Relaxed structures from a DFT study of the Σ41 (443)[1-10] symmetric tilt grain boundary in bcc Mo

They can include metastable forms and reference structures, such as a clean host or a free molecule. Learned potentials proposed many of the starting structures, and made any amorphous part.

One form of the boundary (Mo200), relaxed in r2SCAN:
200
Lattice="8.9117 0 0 2.2279 14.2657 0 0 0 25.127" pbc="T T T"
Mo 2.42 1.327 -0.002
Mo 4.654 10.362 0.24
Mo 9.136 10.364 0.248
Mo 4.661 5.174 0.493
Mo 9.123 5.167 0.493
Mo 2.442 14.189 0.747
Mo 6.898 14.2 0.711
Mo 2.438 8.972 0.996
Mo 6.893 8.959 1.001
Mo 2.423 3.771 1.244
Mo 6.898 3.773 1.233
Mo 4.643 12.797 1.474
Mo 9.141 12.807 1.474
Mo 4.641 7.589 1.733
Mo 9.131 7.598 1.746
Mo 4.665 2.375 1.922
Mo 9.12 2.376 1.931
Mo 6.895 11.406 2.109
Mo 2.439 11.39 2.244
Mo 2.425 6.208 2.501
Mo 6.895 6.197 2.488
Mo 2.426 0.956 2.699
Mo 6.922 0.979 2.695
Mo 4.616 10.017 2.977
Mo 9.187 10.022 2.973
Mo 4.651 4.821 3.189
Mo 9.099 4.835 3.194
Mo 6.876 13.854 3.308
Mo 2.437 13.811 3.486
Mo 6.871 8.574 3.693
Mo 2.421 8.652 3.805
Mo 2.435 3.397 3.949
Mo 6.887 3.414 3.935
Mo 4.573 12.403 4.221
Mo 9.217 12.478 4.202
Mo 4.665 7.214 4.396
Mo 9.111 7.269 4.44
Mo 4.676 2.01 4.494
Mo 9.146 2.025 4.489
Mo 6.962 11.058 4.563
Mo 2.364 5.803 5.348
Mo 2.358 11.103 5.252
Mo 6.812 5.839 5.362
Mo 6.816 0.585 5.524
Mo 2.231 0.511 5.637
Mo 4.508 9.604 5.633
Mo 4.587 4.433 5.727
Mo 9.04 4.456 5.719
Mo 9.007 9.69 5.674
Mo 6.82 13.502 5.742
Mo 6.468 10.875 6.849
Mo 4.274 1.796 6.937
Mo 8.763 1.827 6.888
Mo 8.78 7.033 7.006
Mo 4.3 7.056 6.971
Mo 8.808 12.182 7.07
Mo 4.252 12.307 7.099
Mo 2.082 3.227 7.296
Mo 6.518 3.184 7.269
Mo 2.048 8.431 7.414
Mo 6.532 8.314 7.555
Mo 10.971 13.573 7.714
Mo 6.424 13.626 8.143
Mo 4.226 4.603 8.224
Mo 8.69 4.602 8.22
Mo 4.178 9.803 8.35
Mo 8.743 9.761 8.4
Mo 6.499 0.708 8.584
Mo 1.989 0.766 8.662
Mo 2.022 6.009 8.829
Mo 6.477 5.972 8.828
Mo 2.02 11.177 9.021
Mo 6.481 11.178 9.257
Mo 8.709 2.148 9.38
Mo 4.263 2.169 9.435
Mo 4.246 7.393 9.569
Mo 8.733 7.376 9.602
Mo 8.745 12.583 9.83
Mo 4.193 12.585 9.854
Mo 6.476 3.545 10.094
Mo 2.008 3.558 10.101
Mo 6.471 8.733 10.331
Mo 2.025 8.759 10.33
Mo 10.92 13.961 10.556
Mo 6.475 13.976 10.662
Mo 8.707 4.946 10.844
Mo 4.241 4.953 10.848
Mo 4.233 10.144 11.072
Mo 8.72 10.146 11.089
Mo 1.998 1.112 11.336
Mo 6.495 1.103 11.323
Mo 2.023 6.334 11.573
Mo 6.477 6.328 11.564
Mo 2.014 11.535 11.805
Mo 6.475 11.525 11.847
Mo 4.244 2.517 12.065
Mo 8.7 2.503 12.075
Mo 4.245 7.721 12.319
Mo 8.707 7.725 12.32
Mo 4.222 12.938 12.552
Mo 8.72 12.938 12.561
Mo 2.004 3.902 12.811
Mo 6.485 3.904 12.803
Mo 2.017 9.098 13.056
Mo 6.479 9.092 13.057
Mo 4.242 0.066 13.275
Mo 8.697 0.076 13.31
Mo 4.247 5.307 13.565
Mo 8.701 5.293 13.56
Mo 4.241 10.493 13.797
Mo 8.716 10.495 13.807
Mo 1.999 1.459 14.038
Mo 6.497 1.469 14.037
Mo 2.008 6.668 14.309
Mo 6.499 6.677 14.297
Mo 2.02 11.89 14.495
Mo 6.475 11.891 14.485
Mo 4.245 2.859 14.672
Mo 8.7 2.876 14.807
Mo 4.244 8.069 15.052
Mo 8.715 8.057 15.065
Mo 4.218 13.286 15.259
Mo 8.714 13.31 15.263
Mo 1.952 4.244 15.537
Mo 6.524 4.248 15.54
Mo 2.041 9.431 15.757
Mo 6.488 9.445 15.753
Mo 4.263 0.411 15.872
Mo 8.703 0.455 16.05
Mo 4.269 5.691 16.257
Mo 8.718 5.614 16.369
Mo 4.253 10.852 16.499
Mo 8.705 10.869 16.513
Mo 1.923 1.788 16.766
Mo 6.567 1.863 16.785
Mo 2.028 6.997 17.003
Mo 6.475 7.051 16.96
Mo 4.178 3.207 17.127
Mo 1.994 12.241 17.052
Mo 6.464 12.255 17.057
Mo 8.781 3.163 17.815
Mo 4.328 8.427 17.926
Mo 8.775 8.463 17.912
Mo 4.324 13.68 18.087
Mo 2.133 4.576 18.237
Mo 6.631 4.662 18.196
Mo 8.908 13.754 18.201
Mo 4.319 0.764 18.305
Mo 2.099 9.81 18.283
Mo 6.553 9.832 18.29
Mo 4.672 3.39 19.412
Mo 6.84 7.21 19.535
Mo 2.377 12.439 19.452
Mo 6.866 12.469 19.501
Mo 2.331 2.084 19.633
Mo 2.36 7.233 19.569
Mo 6.887 1.959 19.662
Mo 4.622 11.082 19.832
Mo 9.058 11.039 19.859
Mo 9.091 5.835 19.977
Mo 4.607 5.951 20.119
Mo 0.169 0.693 20.277
Mo 4.715 0.64 20.707
Mo 2.45 9.664 20.783
Mo 6.914 9.663 20.787
Mo 6.961 4.463 20.914
Mo 2.397 4.505 20.964
Mo 4.641 13.558 21.147
Mo 9.151 13.5 21.226
Mo 4.662 8.294 21.392
Mo 9.117 8.257 21.392
Mo 9.12 3.088 21.584
Mo 4.659 3.087 21.821
Mo 2.431 12.118 21.943
Mo 6.877 12.096 21.998
Mo 6.894 6.873 22.132
Mo 2.407 6.89 22.166
Mo 2.394 1.682 22.394
Mo 6.946 1.681 22.417
Mo 4.663 10.721 22.657
Mo 9.132 10.707 22.664
Mo 4.668 5.532 22.894
Mo 9.115 5.506 22.893
Mo 0.22 0.305 23.119
Mo 4.665 0.29 23.226
Mo 2.433 9.32 23.408
Mo 6.899 9.313 23.411
Mo 6.907 4.122 23.635
Mo 2.42 4.12 23.653
Mo 4.645 13.163 23.886
Mo 9.142 13.153 23.9
Mo 4.663 7.938 24.127
Mo 9.116 7.931 24.136
Mo 4.664 2.741 24.41
Mo 9.126 2.731 24.368
Mo 6.895 11.749 24.629
Mo 2.44 11.763 24.639
Mo 2.433 6.541 24.884
Mo 6.895 6.544 24.882
Mo 6.917 1.328 25.115

The cleaved cell (Mo104), relaxed in r2SCAN:
104
Lattice="4.4559 0 0 2.2279 14.2657 0 0 0 39.0919" pbc="T T F"
Mo 1.115 0.996 7.034
Mo 1.115 6.214 7.264
Mo 5.571 11.455 7.482
Mo 3.343 2.342 7.632
Mo 3.343 7.538 7.881
Mo 3.343 12.793 8.066
Mo 1.115 3.79 8.284
Mo 5.571 9.007 8.506
Mo 5.571 14.208 8.632
Mo 3.343 5.11 8.918
Mo 3.343 10.311 9.1
Mo 1.115 1.312 9.463
Mo 1.115 6.542 9.704
Mo 5.571 11.762 9.923
Mo 3.343 2.691 10.179
Mo 3.343 7.89 10.426
Mo 3.343 13.134 10.647
Mo 1.115 4.095 10.944
Mo 5.571 9.321 11.15
Mo 3.343 0.282 11.423
Mo 3.343 5.47 11.684
Mo 3.343 10.693 11.888
Mo 1.115 1.657 12.196
Mo 1.115 6.862 12.448
Mo 5.571 12.114 12.63
Mo 3.343 3.057 12.946
Mo 3.343 8.264 13.146
Mo 3.343 13.505 13.388
Mo 1.115 4.443 13.673
Mo 5.571 9.661 13.862
Mo 3.343 0.645 14.151
Mo 3.343 5.815 14.428
Mo 3.343 11.055 14.585
Mo 1.115 2.014 14.908
Mo 5.571 7.203 15.117
Mo 5.571 12.464 15.265
Mo 3.343 3.402 15.661
Mo 3.343 8.601 15.839
Mo 3.343 13.871 16.081
Mo 1.115 4.763 16.408
Mo 5.571 9.988 16.501
Mo 3.343 1 16.902
Mo 3.343 6.191 17.134
Mo 3.343 11.403 17.236
Mo 1.115 2.386 17.62
Mo 5.571 7.573 17.805
Mo 5.571 12.767 17.782
Mo 3.343 3.704 18.534
Mo 3.343 9.016 18.561
Mo 1.115 0.097 18.957
Mo 1.115 5.2 19.025
Mo 5.571 10.412 19.045
Mo 3.343 6.578 19.983
Mo 5.571 13.263 20.11
Mo 1.115 2.74 20.248
Mo 5.571 7.981 20.326
Mo 3.343 11.797 20.468
Mo 3.343 1.512 20.923
Mo 5.571 10.531 21.512
Mo 1.115 5.284 21.582
Mo 1.115 0.09 21.805
Mo 3.343 9.08 21.985
Mo 3.343 3.94 22.125
Mo 5.571 12.968 22.591
Mo 5.571 7.711 22.829
Mo 1.115 2.518 22.938
Mo 3.343 11.566 23.311
Mo 3.343 6.322 23.462
Mo 3.343 1.172 23.712
Mo 5.571 10.174 24.051
Mo 1.115 4.938 24.191
Mo 3.343 14.019 24.471
Mo 3.343 8.766 24.724
Mo 3.343 3.565 24.901
Mo 5.571 12.644 25.24
Mo 5.571 7.387 25.456
Mo 1.115 2.179 25.666
Mo 3.343 11.231 25.973
Mo 3.343 5.987 26.166
Mo 3.343 0.801 26.431
Mo 5.571 9.824 26.69
Mo 1.115 4.588 26.886
Mo 3.343 13.658 27.196
Mo 3.343 8.423 27.43
Mo 3.343 3.219 27.655
Mo 5.571 12.284 27.954
Mo 1.115 7.038 28.172
Mo 1.115 1.815 28.424
Mo 3.343 10.849 28.692
Mo 3.343 5.632 28.91
Mo 3.343 0.449 29.165
Mo 5.571 9.493 29.41
Mo 1.115 4.255 29.624
Mo 3.343 13.265 29.994
Mo 3.343 8.061 30.195
Mo 3.343 2.888 30.443
Mo 5.571 11.965 30.6
Mo 1.115 6.733 30.817
Mo 1.115 1.479 31.02
Mo 3.343 10.491 31.23
Mo 3.343 5.282 31.456
Mo 3.343 0.147 31.611
Mo 5.571 9.163 31.846
Mo 1.115 3.939 32.058

The cleaved cell (Mo104), relaxed in r2SCAN:
104
Lattice="4.4559 0 0 2.2279 14.2657 0 0 0 39.0919" pbc="T T F"
Mo 3.343 2.387 6.799
Mo 3.343 12.84 7.258
Mo 1.115 3.733 7.437
Mo 5.571 9.01 7.734
Mo 5.571 14.212 7.834
Mo 3.343 5.17 8.131
Mo 3.343 10.378 8.291
Mo 1.115 1.341 8.425
Mo 1.115 6.541 8.764
Mo 5.571 11.75 8.855
Mo 3.343 2.71 9.238
Mo 3.343 7.908 9.36
Mo 3.343 13.144 9.685
Mo 1.115 4.083 9.979
Mo 5.571 9.309 10.174
Mo 3.343 0.275 10.433
Mo 3.343 5.478 10.704
Mo 3.343 10.706 10.884
Mo 1.115 1.667 11.211
Mo 1.115 6.868 11.428
Mo 5.571 12.114 11.648
Mo 3.343 3.048 11.992
Mo 3.343 8.262 12.157
Mo 3.343 13.505 12.412
Mo 1.115 4.44 12.715
Mo 5.571 9.658 12.877
Mo 3.343 0.644 13.191
Mo 3.343 5.835 13.44
Mo 3.343 11.058 13.61
Mo 1.115 2.015 13.956
Mo 5.571 7.217 14.148
Mo 5.571 12.47 14.3
Mo 3.343 3.407 14.699
Mo 3.343 8.608 14.869
Mo 3.343 13.872 15.121
Mo 1.115 4.776 15.429
Mo 5.571 9.994 15.517
Mo 3.343 0.99 15.936
Mo 3.343 6.191 16.147
Mo 3.343 11.399 16.26
Mo 1.115 2.387 16.65
Mo 5.571 7.57 16.824
Mo 5.571 12.752 16.811
Mo 3.343 3.73 17.537
Mo 3.343 9.018 17.56
Mo 1.115 0.105 17.981
Mo 1.115 5.205 18.054
Mo 5.571 10.403 18.078
Mo 3.343 6.585 19.011
Mo 5.571 13.281 19.132
Mo 1.115 2.762 19.275
Mo 5.571 7.994 19.352
Mo 3.343 11.811 19.529
Mo 3.343 1.534 19.945
Mo 5.571 10.565 20.543
Mo 1.115 5.315 20.615
Mo 1.115 0.118 20.826
Mo 3.343 9.087 20.968
Mo 3.343 3.974 21.147
Mo 5.571 13.008 21.62
Mo 5.571 7.742 21.852
Mo 1.115 2.548 21.962
Mo 3.343 11.595 22.33
Mo 3.343 6.355 22.497
Mo 3.343 1.202 22.738
Mo 5.571 10.189 23.069
Mo 1.115 4.965 23.222
Mo 3.343 14.052 23.514
Mo 3.343 8.794 23.766
Mo 3.343 3.593 23.931
Mo 5.571 12.667 24.276
Mo 5.571 7.405 24.493
Mo 1.115 2.219 24.704
Mo 3.343 11.246 24.983
Mo 3.343 6.001 25.194
Mo 3.343 0.848 25.47
Mo 5.571 9.86 25.729
Mo 1.115 4.623 25.931
Mo 3.343 13.701 26.204
Mo 3.343 8.452 26.439
Mo 3.343 3.245 26.704
Mo 5.571 12.309 26.924
Mo 1.115 7.054 27.156
Mo 1.115 1.854 27.453
Mo 3.343 10.894 27.699
Mo 3.343 5.664 27.926
Mo 3.343 0.468 28.194
Mo 5.571 9.515 28.425
Mo 1.115 4.277 28.698
Mo 3.343 13.322 28.923
Mo 3.343 8.091 29.17
Mo 3.343 2.879 29.508
Mo 5.571 11.966 29.664
Mo 1.115 6.731 29.893
Mo 1.115 1.509 30.129
Mo 3.343 10.531 30.449
Mo 3.343 5.298 30.618
Mo 3.343 0.154 30.777
Mo 5.571 9.222 31.076
Mo 1.115 3.979 31.221
Mo 3.343 12.965 31.452
Mo 3.343 7.745 31.701
Mo 5.571 11.639 32.109
Mo 1.115 6.457 32.293
